Relaxed structures from a DFT study of anatase TiO2 with 4 Hf for Ti in 8 formula units; one quasi-random cell, stress-free

They can include metastable forms, forms that only their symmetry keeps from distorting, and reference structures, such as a clean host or a free molecule. Many lattices were held, and may come from another functional. Learned potentials proposed many of the starting structures, and made any amorphous part.

A crystal, started in the anatase structure (HfTiO4), relaxed in PBEsol with the lattice free:
{"group": "P2_1", "cell": {"a": 5.49, "b": 5.485, "c": 10.072, "beta": 90.22}, "sites": [["Hf", "2a", 0.0022, 0.7597, 0.7619], ["Hf", "2a", 0.254, 0.009, 0.5], ["O", "2a", 0.0008, 0.26, 0.4465], ["O", "2a", 0.0041, 0.2566, 0.0321], ["O", "2a", 0.2566, 0.0009, 0.286], ["O", "2a", 0.2587, 0.0178, 0.7139], ["O", "2a", 0.2601, 0.5132, 0.1948], ["O", "2a", 0.2613, 0.5026, 0.8051], ["O", "2a", 0.4976, 0.757, 0.4417], ["O", "2a", 0.499, 0.7568, 0.0383], ["Ti", "2a", 0.2566, 0.4896, 0.9994], ["Ti", "2a", 0.497, 0.7589, 0.2391]]}

A crystal, started in the anatase structure (HfTiO4), relaxed in r2SCAN+rVV10 with the lattice free:
{"group": "P2_1", "cell": {"a": 5.494, "b": 5.488, "c": 10.043, "beta": 90.21}, "sites": [["Hf", "2a", 0.0022, 0.7594, 0.7617], ["Hf", "2a", 0.254, 0.0088, 0.5], ["O", "2a", 0.001, 0.26, 0.4472], ["O", "2a", 0.0035, 0.2565, 0.0318], ["O", "2a", 0.2562, 0.0004, 0.2855], ["O", "2a", 0.2584, 0.0176, 0.7144], ["O", "2a", 0.2602, 0.5125, 0.1954], ["O", "2a", 0.2615, 0.5027, 0.8044], ["O", "2a", 0.4976, 0.7567, 0.4425], ["O", "2a", 0.499, 0.7569, 0.0379], ["Ti", "2a", 0.2564, 0.492, 0.9995], ["Ti", "2a", 0.497, 0.7586, 0.2392]]}

A crystal, started in the anatase structure (HfTiO4), relaxed in LDA with the lattice free:
{"group": "P2_1", "cell": {"a": 5.445, "b": 5.438, "c": 10.009, "beta": 90.34}, "sites": [["Hf", "2a", 0.0007, 0.2594, 0.2379], ["Hf", "2a", 0.2542, 0.0055, 0.5], ["O", "2a", 0.0012, 0.2569, 0.4462], ["O", "2a", 0.0018, 0.2574, 0.0316], ["O", "2a", 0.2549, 0.0192, 0.7141], ["O", "2a", 0.2598, 0.5029, 0.805], ["O", "2a", 0.2609, 0.0021, 0.2859], ["O", "2a", 0.2619, 0.5137, 0.1943], ["O", "2a", 0.4932, 0.7491, 0.4409], ["O", "2a", 0.4996, 0.7577, 0.038], ["Ti", "2a", 0.256, 0.4999, 0.9995], ["Ti", "2a", 0.4999, 0.7584, 0.2386]]}
